Relaxed structures from a DFT study of an adlayer of NH2 on Si-terminated Mo3Si(110)

They can include metastable forms and reference structures, such as a clean host or a free molecule. Learned potentials proposed many of the starting structures, and made any amorphous part.

A slab (H48Mo48N24Si24), relaxed in rev-vdW-DF2 with the first 32 atoms held:
144
Lattice="11.9807 0 0 -3.9936 11.2955 0 0 0 22.5" pbc="T T F"
Si 5.99 0 6
Si 9.984 1.412 6
Si 1.997 2.824 6
Si 5.99 4.236 6
Si -1.997 5.648 6
Si 1.997 7.06 6
Si 5.99 8.472 6
Si -1.997 9.884 6
Mo 0.499 0.706 6.865
Mo 3.494 0.706 6.865
Mo -0.499 3.53 6.865
Mo 8.486 3.53 6.865
Mo 4.493 6.354 6.865
Mo 7.488 6.354 6.865
Mo 0.499 9.178 6.865
Mo 3.494 9.178 6.865
Mo 7.987 0.706 7.729
Mo 5.99 2.118 7.729
Mo 3.994 3.53 7.729
Mo 1.997 4.942 7.729
Mo 0 6.354 7.729
Mo -1.997 7.766 7.729
Mo 7.987 9.178 7.729
Mo 5.99 10.589 7.729
Mo 1.498 2.118 8.594
Mo 10.483 2.118 8.594
Mo 6.489 4.942 8.594
Mo 9.485 4.942 8.594
Mo 2.496 7.766 8.594
Mo 5.491 7.766 8.594
Mo -1.498 10.589 8.594
Mo 1.498 10.589 8.594
Si 3.992 1.436 9.406
Si 7.933 2.784 9.424
Si 0.032 4.278 9.425
Si 3.968 5.63 9.418
Si -0.035 8.421 9.43
Si 4.013 9.888 9.383
Si -3.974 11.268 9.42
Si 7.989 7.075 9.481
Mo 9.485 0.664 10.352
Mo 6.544 0.764 10.408
Mo 5.443 3.496 10.384
Mo 2.539 3.621 10.428
Mo 1.471 6.338 10.413
Mo -1.468 6.417 10.384
Mo -2.524 9.162 10.389
Mo 6.564 9.233 10.403
Mo 0.004 2.113 10.977
Mo 9.999 3.486 10.951
Mo 3.996 7.766 10.993
Mo 1.987 9.175 10.994
Mo -0.008 10.536 11.017
Mo 8.001 4.905 11.077
Mo 5.997 6.321 11.075
Mo 2.067 0.771 11.155
Mo 4.434 10.414 11.945
Mo 4.459 1.852 11.967
Mo 7.501 2.341 12.078
Mo 0.413 4.749 12.057
Mo 3.587 5.145 12.113
Mo 8.568 7.624 12.106
Mo -0.45 7.966 12.113
Mo 7.582 10.779 12.063
H 10.499 1.909 12.774
H 5.966 4.33 12.889
H 2.035 3.613 13.047
H 2.79 7.812 13.102
H 5.922 9.273 13.098
Si 2.271 10.485 13.101
H -1.147 10.742 13.093
H -1.024 6.27 13.185
Si 9.221 4.959 13.278
N 10.734 1.133 13.435
Si 5.786 7.091 13.436
N 6.259 3.566 13.529
N -1.991 6.583 13.507
N 2.91 6.877 13.542
N 5.096 8.746 13.501
N 1.229 3.171 13.569
N -1.065 9.826 13.581
N 5.384 0.637 13.706
Si 9.141 0.424 13.848
Si 1.985 1.575 13.784
H -1.065 3.202 13.778
N -1.176 4.213 13.764
Si 1.294 6.213 13.846
Si -2.681 9.133 13.869
N 7.427 7.42 14.079
H 4.527 0.413 14.238
H 11.394 1.384 14.186
N 8.283 1.952 14.221
H 6.872 4.017 14.218
N 0.422 7.719 14.196
N 7.935 10.228 14.169
Si 4.669 2.942 14.306
N 3.78 4.477 14.274
H 5.959 1.08 14.443
H 3.513 6.95 14.375
H -0.426 9.919 14.378
H 8.946 2.664 14.542
H 1.157 3.663 14.475
H 7.738 6.54 14.542
H -1.944 6.95 14.473
H 1.039 8.502 14.502
H 4.967 9.124 14.45
H -0.872 4.542 14.693
H 7.111 9.849 14.654
H -3.842 11.102 14.702
H 2.889 4.372 14.776
H 4.241 5.271 14.76
H 7.336 8.097 14.844
N 2.276 9.768 14.828
N 3.349 1.853 14.914
H 7.51 1.938 14.906
H -0.347 7.682 14.877
N 8.481 4.995 15.012
H 2.992 9.062 15.016
N 5.197 6.631 15.178
N 0.897 1.161 15.286
H 8.225 4.103 15.439
N 1.443 5.473 15.527
N -2.256 8.489 15.52
N 5.473 10.971 15.47
H 5.856 5.963 15.596
H 2.357 10.489 15.552
H 9.158 5.412 15.664
H 0.761 2.035 15.809
H 2.986 2.162 15.831
H 5.263 7.466 15.774
H 1.413 0.544 15.925
N 5.619 2.702 15.854
H 0.564 5.556 16.047
H 4.616 10.838 16.015
H 10.12 0.202 16.059
H 2.153 5.92 16.12
H 8.943 8.193 16.108
H -1.698 9.158 16.076
H 6.198 3.481 16.177
H 3.726 0.15 16.304
H 5.095 2.349 16.656
H 0.542 10.061 16.699
N -0.319 10.587 16.877
H -0.31 10.866 17.86

A slab (H48Mo48N24Si24), relaxed in rev-vdW-DF2 with the first 32 atoms held:
144
Lattice="11.9807 0 0 -3.9936 11.2955 0 0 0 22.5" pbc="T T F"
Si 5.99 0 6
Si 9.984 1.412 6
Si 1.997 2.824 6
Si 5.99 4.236 6
Si -1.997 5.648 6
Si 1.997 7.06 6
Si 5.99 8.472 6
Si -1.997 9.884 6
Mo 0.499 0.706 6.865
Mo 3.494 0.706 6.865
Mo -0.499 3.53 6.865
Mo 8.486 3.53 6.865
Mo 4.493 6.354 6.865
Mo 7.488 6.354 6.865
Mo 0.499 9.178 6.865
Mo 3.494 9.178 6.865
Mo 7.987 0.706 7.729
Mo 5.99 2.118 7.729
Mo 3.994 3.53 7.729
Mo 1.997 4.942 7.729
Mo 0 6.354 7.729
Mo -1.997 7.766 7.729
Mo 7.987 9.178 7.729
Mo 5.99 10.589 7.729
Mo 1.498 2.118 8.594
Mo 10.483 2.118 8.594
Mo 6.489 4.942 8.594
Mo 9.485 4.942 8.594
Mo 2.496 7.766 8.594
Mo 5.491 7.766 8.594
Mo -1.498 10.589 8.594
Mo 1.498 10.589 8.594
Si 3.992 1.436 9.406
Si 7.933 2.784 9.424
Si 0.032 4.278 9.425
Si 3.968 5.631 9.418
Si -0.035 8.421 9.43
Si 4.013 9.888 9.382
Si -3.974 11.268 9.421
Si 7.988 7.075 9.481
Mo 9.485 0.665 10.352
Mo 6.544 0.764 10.408
Mo 5.443 3.496 10.384
Mo 2.539 3.621 10.428
Mo 1.471 6.338 10.413
Mo -1.468 6.417 10.384
Mo -2.524 9.163 10.389
Mo 6.564 9.233 10.403
Mo 0.004 2.113 10.977
Mo 9.999 3.486 10.951
Mo 3.996 7.767 10.993
Mo 1.987 9.175 10.994
Mo -0.008 10.537 11.018
Mo 8 4.905 11.076
Mo 5.996 6.32 11.075
Mo 2.067 0.771 11.155
Mo 4.434 10.414 11.945
Mo 4.459 1.852 11.967
Mo 7.501 2.34 12.078
Mo 0.412 4.749 12.057
Mo 3.586 5.146 12.113
Mo 8.567 7.625 12.106
Mo -0.449 7.966 12.113
Mo 7.581 10.779 12.063
H 10.498 1.908 12.774
H 5.964 4.329 12.89
H 2.035 3.613 13.049
H 2.789 7.811 13.103
H 5.92 9.273 13.1
Si 2.27 10.484 13.102
H -1.148 10.742 13.093
H -1.025 6.269 13.185
Si 9.22 4.959 13.278
N 10.733 1.132 13.435
Si 5.785 7.09 13.436
N 6.257 3.564 13.528
N -1.992 6.583 13.507
N 2.909 6.877 13.544
N 5.095 8.745 13.499
N 1.229 3.171 13.569
N -1.065 9.826 13.582
N 5.385 0.637 13.707
Si 9.14 0.423 13.849
Si 1.984 1.575 13.783
H -1.066 3.202 13.779
N -1.177 4.213 13.764
Si 1.292 6.214 13.847
Si -2.682 9.133 13.869
N 7.427 7.42 14.079
H 4.528 0.414 14.24
H 11.393 1.384 14.187
N 8.282 1.952 14.221
H 6.87 4.014 14.218
N 0.42 7.719 14.197
N 7.934 10.228 14.169
Si 4.667 2.941 14.307
N 3.78 4.477 14.275
H 5.96 1.08 14.443
H 3.512 6.949 14.376
H 4.96 9.121 14.449
H -0.427 9.919 14.379
H 8.946 2.663 14.543
H 1.158 3.663 14.475
H 7.738 6.54 14.542
H -1.945 6.95 14.474
H 1.036 8.503 14.503
H -0.874 4.542 14.693
H 7.11 9.848 14.654
H -3.843 11.101 14.702
H 2.889 4.373 14.777
H 4.242 5.27 14.76
H 7.335 8.097 14.844
N 2.275 9.767 14.829
N 3.348 1.851 14.912
H 7.51 1.938 14.906
H -0.35 7.682 14.878
N 8.479 4.995 15.011
H 2.988 9.058 15.017
N 5.197 6.631 15.178
N 0.896 1.161 15.286
H 8.221 4.104 15.438
N 1.442 5.473 15.527
N -2.257 8.489 15.52
N 5.472 10.97 15.47
H 5.856 5.963 15.597
H 2.36 10.489 15.553
H 9.157 5.41 15.664
H 0.762 2.035 15.809
H 2.989 2.152 15.833
H 5.263 7.467 15.774
H 1.411 0.543 15.924
N 5.617 2.702 15.855
H 0.561 5.551 16.046
H 4.615 10.835 16.014
H 10.118 0.202 16.061
H 2.148 5.923 16.121
H 8.942 8.193 16.108
H -1.699 9.157 16.076
H 6.195 3.482 16.178
H 3.715 0.154 16.324
H 5.093 2.35 16.657
H 0.545 10.068 16.697
N -0.321 10.584 16.885
H -0.311 10.848 17.873

A slab (H48Mo48N24Si24), relaxed in rev-vdW-DF2 with the first 32 atoms held:
144
Lattice="11.9807 0 0 -3.9936 11.2955 0 0 0 22.5" pbc="T T F"
Si 5.99 0 6
Si 9.984 1.412 6
Si 1.997 2.824 6
Si 5.99 4.236 6
Si -1.997 5.648 6
Si 1.997 7.06 6
Si 5.99 8.472 6
Si -1.997 9.884 6
Mo 0.499 0.706 6.865
Mo 3.494 0.706 6.865
Mo -0.499 3.53 6.865
Mo 8.486 3.53 6.865
Mo 4.493 6.354 6.865
Mo 7.488 6.354 6.865
Mo 0.499 9.178 6.865
Mo 3.494 9.178 6.865
Mo 7.987 0.706 7.729
Mo 5.99 2.118 7.729
Mo 3.994 3.53 7.729
Mo 1.997 4.942 7.729
Mo 0 6.354 7.729
Mo -1.997 7.766 7.729
Mo 7.987 9.178 7.729
Mo 5.99 10.589 7.729
Mo 1.498 2.118 8.594
Mo 10.483 2.118 8.594
Mo 6.489 4.942 8.594
Mo 9.485 4.942 8.594
Mo 2.496 7.766 8.594
Mo 5.491 7.766 8.594
Mo -1.498 10.589 8.594
Mo 1.498 10.589 8.594
Si 4.021 1.424 9.431
Si 7.988 2.791 9.439
Si -0.021 4.251 9.414
Si 3.993 5.594 9.408
Si 7.983 7.061 9.422
Si -0.045 8.43 9.381
Si 4.039 9.901 9.447
Si 7.927 11.251 9.405
Mo 1.488 6.316 10.313
Mo 5.486 3.473 10.42
Mo -1.465 6.381 10.429
Mo -2.529 9.135 10.352
Mo 6.538 9.214 10.446
Mo 9.431 0.658 10.46
Mo 6.538 0.795 10.451
Mo 2.507 3.582 10.473
Mo 1.992 9.186 10.921
Mo 1.947 0.738 10.966
Mo -0.026 2.113 10.971
Mo 7.99 4.916 11.028
Mo 3.948 7.716 11.033
Mo -0.084 10.585 11.05
Mo 5.992 6.313 11.073
Mo 9.957 3.509 11.187
Mo 0.469 4.863 11.964
Mo 8.571 7.57 11.98
Mo -0.323 8.003 12.015
Mo 7.694 10.849 12.043
Mo 4.331 2.047 12.051
Mo 3.62 5.077 12.081
Mo 4.451 10.279 12.119
Mo 7.599 2.266 12.191
Si 1.898 11.13 12.68
H 2.979 7.979 12.919
H -1.168 10.817 12.967
H 10.703 1.88 13.071
H 6.88 4.952 13.082
H 6.351 9.212 13.165
N 3.13 6.999 13.287
N -0.881 9.843 13.272
H -1.688 6.324 13.534
Si 6 7.064 13.488
N 10.9 1.029 13.643
N 6.939 4.063 13.622
N 5.505 8.784 13.599
H 0.61 2.825 13.705
Si 10.391 3.983 13.734
Si 1.492 6.34 13.696
N 0.474 7.708 13.84
Si -2.341 8.924 13.758
N 4.805 0.7 13.856
Si 5.296 3.382 13.892
N 0.214 3.749 13.905
N 2.879 10.168 13.872
Si 9.306 0.322 13.989
H 2.402 9.266 14.019
H -0.151 9.867 13.989
H 3.729 7.08 14.125
N 7.691 7.218 14.089
N -3.519 10.254 14.054
N 8.071 1.607 14.248
N 3.886 4.499 14.185
H 4.029 0.207 14.309
N -1.871 5.631 14.276
H 8.282 6.385 14.287
H -0.389 1.22 14.381
H 7.587 4.183 14.413
H 3.13 3.9 14.536
H -3.08 11.094 14.499
H 5.306 1.142 14.644
H 2.377 1.72 14.57
H 5.45 9.171 14.557
H 0.653 4.17 14.743
H -0.008 8.007 14.704
H 7.708 9.985 14.702
H 7.261 1.297 14.798
H 8.482 2.4 14.805
H 4.046 5.298 14.827
H 2.966 10.56 14.826
H 7.753 7.813 14.926
H -1.322 5.925 15.092
N 5.274 6.632 15.151
N 1.73 1.428 15.314
N 9.805 3.345 15.352
N 1.579 5.821 15.425
N -1.837 8.457 15.402
N 5.622 2.769 15.546
H 1.229 2.272 15.625
H 5.778 5.862 15.604
N 5.646 10.914 15.597
H 10.274 2.52 15.735
H 5.36 7.432 15.789
H 2.448 5.525 15.867
H -2.321 7.711 15.898
H 1.14 6.507 16.042
H -1.683 9.265 16.029
H 6.356 3.239 16.08
H 9.832 4.079 16.063
H 4.817 2.58 16.173
H 4.836 10.78 16.207
H 6.449 11.223 16.155
Si 2.465 0.511 16.709
H 1.324 10.792 16.748
N 2.322 11.03 16.866
H 6.318 0.752 17.001
N 0.869 0.294 17.542
N 3.338 1.9 17.5
H 2.759 2.725 17.716
H 2.61 10.612 17.755
H 0.445 1.151 17.922
H -3.109 10.908 18.302
H 3.828 1.646 18.361

A slab (H48Mo48N24Si24), relaxed in rev-vdW-DF2 with the first 32 atoms held:
144
Lattice="11.9807 0 0 -3.9936 11.2955 0 0 0 22.5" pbc="T T F"
Si 5.99 0 6
Si 9.984 1.412 6
Si 1.997 2.824 6
Si 5.99 4.236 6
Si -1.997 5.648 6
Si 1.997 7.06 6
Si 5.99 8.472 6
Si -1.997 9.884 6
Mo 0.499 0.706 6.865
Mo 3.494 0.706 6.865
Mo -0.499 3.53 6.865
Mo 8.486 3.53 6.865
Mo 4.493 6.354 6.865
Mo 7.488 6.354 6.865
Mo 0.499 9.178 6.865
Mo 3.494 9.178 6.865
Mo 7.987 0.706 7.729
Mo 5.99 2.118 7.729
Mo 3.994 3.53 7.729
Mo 1.997 4.942 7.729
Mo 0 6.354 7.729
Mo -1.997 7.766 7.729
Mo 7.987 9.178 7.729
Mo 5.99 10.589 7.729
Mo 1.498 2.118 8.594
Mo 10.483 2.118 8.594
Mo 6.489 4.942 8.594
Mo 9.485 4.942 8.594
Mo 2.496 7.766 8.594
Mo 5.491 7.766 8.594
Mo -1.498 10.589 8.594
Mo 1.498 10.589 8.594
Si 3.991 1.416 9.392
Si 7.948 2.804 9.403
Si 0.046 4.256 9.427
Si 4.01 5.634 9.396
Si 8.004 7.046 9.406
Si 7.956 11.267 9.385
Si 0.012 8.445 9.484
Si 3.994 9.884 9.489
Mo -1.471 6.419 10.345
Mo -2.552 9.147 10.341
Mo 9.445 0.671 10.404
Mo 6.502 0.752 10.421
Mo 5.462 3.492 10.363
Mo 2.552 3.57 10.373
Mo 1.492 6.319 10.388
Mo 6.519 9.258 10.434
Mo 1.975 0.675 11.037
Mo -0.046 2.086 11.007
Mo 10.015 3.546 10.957
Mo -0.039 10.555 11.025
Mo 6.059 6.495 11.077
Mo 3.948 7.748 11.056
Mo 8.029 4.912 11.21
Mo 1.963 9.213 11.238
Mo 4.531 1.813 11.924
Mo 3.675 5.091 11.95
H -0.541 6.103 11.931
Mo 7.586 2.362 11.974
Mo 8.454 7.655 11.967
Mo 0.543 4.642 12.072
Mo 4.485 10.496 12.136
Mo 7.628 10.751 12.072
Mo -0.544 7.915 12.218
H 6.336 5.063 12.815
H -1.684 10.322 12.846
H 10.949 2.366 12.854
H 2.262 3.587 13.002
H 2.983 7.877 12.968
N 11.11 1.431 13.335
N 6.889 4.271 13.255
Si 9.58 5.306 13.253
N 3.18 6.866 13.26
Si 2.008 1.439 13.43
H 6.584 0.724 13.505
N -2.027 7.007 13.498
Si 6.095 7.517 13.473
N -1.399 9.542 13.478
N 1.494 3.133 13.566
Si 9.517 0.728 13.713
Si 5.582 3.137 13.67
Si 1.633 6.096 13.695
N 5.2 9.041 13.771
Si 1.967 9.793 13.814
N -0.831 4.577 13.879
N 3.708 1.463 14.011
N 8.542 2.197 13.99
N 4.234 4.31 13.979
H 3.869 6.845 14.029
N 3.033 11.192 13.96
H -0.243 1.564 14.141
H 9.126 3.031 14.068
H -0.916 3.586 14.12
H 7.394 4.658 14.065
Si -2.997 8.877 14.125
N 0.484 7.386 14.231
H -0.74 9.944 14.157
N 7.952 10.313 14.196
H 4.006 0.505 14.308
H 4.307 8.847 14.293
H 1.484 3.585 14.497
H 3.45 3.886 14.481
H 4.537 5.15 14.527
H -1.876 7.204 14.505
H 5.662 9.617 14.488
H -3.603 11.152 14.633
H 7.824 2.231 14.74
N 7.535 7.815 14.726
H -0.51 5.007 14.761
H -0.261 6.985 14.812
H 7.126 10.187 14.792
H 7.317 0.156 14.91
H 3.787 2.02 14.871
H 7.864 6.851 14.947
H 0.942 8.05 14.863
N 8.766 5.196 15.013
N 5.332 6.599 15.001
N 0.715 10.407 15.118
N 1.348 1.099 15.184
N 2.858 8.852 15.169
N 9.795 0.16 15.441
N 6.099 2.701 15.369
H 8.662 4.267 15.435
N 1.977 5.478 15.391
H 6.048 5.99 15.416
H 2.725 7.862 15.376
H 7.116 8.165 15.606
H 1.889 0.382 15.679
H 2.933 5.41 15.742
H 9.385 5.696 15.665
H 5.12 7.298 15.725
H 0.367 9.648 15.715
H 5.59 1.94 15.821
H 1.431 1.951 15.75
N -2.245 8.657 15.792
H 1.265 10.991 15.762
H 10.545 0.66 15.932
H 8.972 0.204 16.046
H 6.107 3.484 16.031
H 1.409 5.897 16.13
H -1.558 9.358 16.075
H 2.841 9.358 16.059
H -2.885 8.523 16.577

A slab (H48Mo48N24Si24), relaxed in rev-vdW-DF2 with the first 32 atoms held:
144
Lattice="11.9807 0 0 -3.9936 11.2955 0 0 0 22.5" pbc="T T F"
Si 5.99 0 6
Si 9.984 1.412 6
Si 1.997 2.824 6
Si 5.99 4.236 6
Si -1.997 5.648 6
Si 1.997 7.06 6
Si 5.99 8.472 6
Si -1.997 9.884 6
Mo 0.499 0.706 6.865
Mo 3.494 0.706 6.865
Mo -0.499 3.53 6.865
Mo 8.486 3.53 6.865
Mo 4.493 6.354 6.865
Mo 7.488 6.354 6.865
Mo 0.499 9.178 6.865
Mo 3.494 9.178 6.865
Mo 7.987 0.706 7.729
Mo 5.99 2.118 7.729
Mo 3.994 3.53 7.729
Mo 1.997 4.942 7.729
Mo 0 6.354 7.729
Mo -1.997 7.766 7.729
Mo 7.987 9.178 7.729
Mo 5.99 10.589 7.729
Mo 1.498 2.118 8.594
Mo 10.483 2.118 8.594
Mo 6.489 4.942 8.594
Mo 9.485 4.942 8.594
Mo 2.496 7.766 8.594
Mo 5.491 7.766 8.594
Mo -1.498 10.589 8.594
Mo 1.498 10.589 8.594
Si 4.002 1.426 9.37
Si 7.967 2.783 9.396
Si -0.003 4.216 9.432
Si 3.961 5.606 9.421
Si 8.016 7.097 9.395
Si -0.047 8.459 9.421
Si 3.996 9.867 9.433
Si 7.951 11.245 9.423
Mo 9.457 0.648 10.37
Mo 6.558 0.756 10.423
Mo 5.464 3.495 10.383
Mo 1.463 6.299 10.357
Mo -2.496 9.147 10.422
Mo 2.494 3.566 10.466
Mo -1.433 6.396 10.456
Mo 6.495 9.21 10.476
Mo 1.979 0.703 10.973
Mo 7.945 4.95 10.977
Mo 6.011 6.362 10.976
Mo 1.947 9.128 11.035
Mo -0.036 2.07 11.068
Mo 9.938 3.518 11.054
Mo 3.974 7.709 11.062
Mo 0.017 10.672 11.068
Mo 4.343 2.019 11.92
Mo 7.63 2.319 12.032
Mo 0.552 4.749 11.979
Mo 8.428 7.552 11.983
Mo 4.521 10.388 11.976
Mo 3.695 5.073 12.075
Mo -0.349 7.977 12.067
Mo 7.667 10.731 12.085
H 2.872 7.891 12.942
H 10.814 2.259 12.951
H 6.62 4.865 13.081
H -1.411 10.456 13.088
N 4.834 0.151 13.281
H 5.572 0.9 13.331
N 11.153 1.339 13.362
Si 9.81 4.4 13.447
N 3.208 6.971 13.356
Si 1.798 9.914 13.435
N 6.842 3.946 13.517
N 9.041 6.033 13.634
N -1.205 9.562 13.572
Si 9.622 0.445 13.786
Si 1.675 6.09 13.787
Si 5.289 3.16 13.902
Si -2.776 8.832 13.942
N 8.233 1.588 14.005
H 1.978 2.368 14.023
N -0.437 4.467 13.983
N 0.272 7.228 14.038
N 3.519 10.104 13.987
H 4.188 0.33 14.091
H -0.108 1.53 14.091
H 8.132 5.938 14.15
H 3.925 7.17 14.087
H 5.988 7.99 14.082
H -0.079 3.519 14.196
N 4.137 4.501 14.198
H 3.931 9.188 14.245
N 8.063 10.177 14.213
H 7.369 4.123 14.381
H 9.572 6.538 14.376
H -0.688 9.781 14.43
H 7.414 1.246 14.533
H -0.525 6.803 14.526
H 8.523 2.441 14.568
H 3.308 4.057 14.615
H 0.513 8.062 14.637
H 7.225 9.738 14.617
H 3.64 10.657 14.844
H -0.26 4.965 14.865
H 4.444 5.216 14.886
H -3.609 10.882 14.917
N 1.623 2.293 14.987
N 5.596 7.914 15.032
N 9.255 3.834 15.128
N 1.216 9.537 15.138
N 5.744 2.378 15.423
H 1.637 3.237 15.401
N 1.891 5.623 15.499
N -2.339 8.094 15.498
H 5.606 8.857 15.452
N 5.833 11.287 15.505
H 0.711 10.297 15.621
H 9.988 3.407 15.7
H 8.771 4.54 15.699
H 1.955 9.203 15.759
H 10.762 0.029 15.929
H 2.833 5.659 15.916
Si 2.409 0.99 15.981
H 4.936 2.113 16.011
H 6.345 2.971 16.009
Si 6.34 6.595 16.045
H -1.653 8.635 16.035
H 9.194 0.502 16.125
H 1.272 6.14 16.128
H 8.843 7.889 16.13
N 0.865 0.339 16.714
N 4.784 5.999 16.793
N 3.192 2.045 17.213
H 0.365 1.028 17.293
N 7.16 7.65 17.262
H -2.998 10.795 17.285
H 4.897 5.154 17.36
H 4.295 6.696 17.372
H 2.697 2.893 17.515
H 6.663 8.493 17.578
H 3.54 1.566 18.045
H 7.504 7.162 18.092

A slab (H48Mo48N24Si24), relaxed in rev-vdW-DF2 with the first 32 atoms held:
144
Lattice="11.9807 0 0 -3.9936 11.2955 0 0 0 22.5" pbc="T T F"
Si 5.99 0 6
Si 9.984 1.412 6
Si 1.997 2.824 6
Si 5.99 4.236 6
Si -1.997 5.648 6
Si 1.997 7.06 6
Si 5.99 8.472 6
Si -1.997 9.884 6
Mo 0.499 0.706 6.865
Mo 3.494 0.706 6.865
Mo -0.499 3.53 6.865
Mo 8.486 3.53 6.865
Mo 4.493 6.354 6.865
Mo 7.488 6.354 6.865
Mo 0.499 9.178 6.865
Mo 3.494 9.178 6.865
Mo 7.987 0.706 7.729
Mo 5.99 2.118 7.729
Mo 3.994 3.53 7.729
Mo 1.997 4.942 7.729
Mo 0 6.354 7.729
Mo -1.997 7.766 7.729
Mo 7.987 9.178 7.729
Mo 5.99 10.589 7.729
Mo 1.498 2.118 8.594
Mo 10.483 2.118 8.594
Mo 6.489 4.942 8.594
Mo 9.485 4.942 8.594
Mo 2.496 7.766 8.594
Mo 5.491 7.766 8.594
Mo -1.498 10.589 8.594
Mo 1.498 10.589 8.594
Si 4.033 1.427 9.437
Si 0.04 4.251 9.437
Si 8.027 7.075 9.437
Si 4.033 9.898 9.437
Si 7.953 2.797 9.457
Si 3.959 5.621 9.456
Si -0.034 8.445 9.457
Si 7.954 11.269 9.457
Mo 9.476 0.617 10.337
Mo 5.482 3.441 10.336
Mo 1.488 6.265 10.337
Mo -2.506 9.089 10.338
Mo 6.55 0.7 10.401
Mo 2.556 3.524 10.401
Mo -1.437 6.348 10.402
Mo 6.55 9.172 10.402
Mo 1.999 0.65 10.985
Mo 9.986 3.475 10.983
Mo 5.993 6.298 10.984
Mo 1.999 9.122 10.984
Mo 0.015 2.135 11.109
Mo 8.002 4.959 11.109
Mo 4.009 7.782 11.109
Mo 0.015 10.606 11.109
Mo 7.59 2.205 12.174
Mo 3.598 5.03 12.172
Mo -0.396 7.853 12.173
Mo 7.592 10.678 12.175
Mo 4.526 2.038 12.284
Mo 0.532 4.863 12.286
Mo 8.521 7.687 12.287
Mo 4.527 10.51 12.286
Si 9.963 1.504 12.753
Si 5.971 4.325 12.754
Si 1.977 7.151 12.754
Si -2.016 9.973 12.756
H 0.881 1.867 12.869
H 8.873 4.691 12.868
H 4.882 7.516 12.867
H 0.883 10.338 12.869
N 4.682 0.044 13.181
H 2.21 1.074 13.222
N 0.686 2.869 13.181
H 10.202 3.896 13.231
N 8.675 5.692 13.182
H 6.211 6.719 13.233
N 4.684 8.516 13.182
H 2.213 9.545 13.228
N 2.853 1.763 13.653
N -1.138 4.588 13.66
N 6.85 7.411 13.663
N 2.855 10.235 13.657
H -0.109 2.706 13.847
H 7.879 5.527 13.846
H 3.889 8.352 13.847
H -0.106 11.18 13.847
Si 6.23 0.625 13.945
Si 2.233 3.448 13.946
Si -1.759 6.272 13.947
Si 6.231 9.097 13.947
N 7.975 2.622 14.312
N 3.983 5.449 14.308
N -0.011 8.27 14.311
N 7.979 11.102 14.309
H 0.801 0.426 14.394
N 10.528 1.907 14.436
N 5.252 2.145 14.368
H 8.78 3.246 14.393
N 6.537 4.729 14.436
N 1.262 4.97 14.37
H 4.789 6.071 14.389
N 2.544 7.555 14.437
N -2.73 7.796 14.368
H 0.794 8.894 14.392
N -1.449 10.382 14.439
N 5.255 10.617 14.37
H 3.17 1.26 14.482
H -0.816 4.089 14.49
H 7.174 6.912 14.492
H 3.175 9.734 14.486
H 9.916 0.045 14.637
H 5.919 2.868 14.638
H 1.936 5.688 14.635
H -2.05 8.509 14.635
H 11.156 1.119 14.746
H 3.169 6.767 14.749
H 7.16 3.94 14.752
H -0.823 9.595 14.752
H 8.137 1.847 14.959
H 4.143 4.674 14.957
H 0.151 7.495 14.959
H 8.131 10.33 14.963
H 4.523 2.17 15.093
H 0.536 5.001 15.096
H 8.525 7.832 15.095
H 4.529 10.643 15.096
H 9.882 2.149 15.181
H 5.889 4.976 15.178
H 1.895 7.796 15.181
H -2.103 10.612 15.18
N 6.621 0.397 15.691
N 2.625 3.217 15.691
N -1.368 6.045 15.694
N 6.625 8.872 15.694
H 2.655 2.299 16.131
H -1.342 5.127 16.135
H 6.657 7.955 16.137
H 2.654 10.774 16.132
H 6.302 1.09 16.365
H 2.309 3.911 16.366
H -1.688 6.739 16.367
H 6.307 9.567 16.368
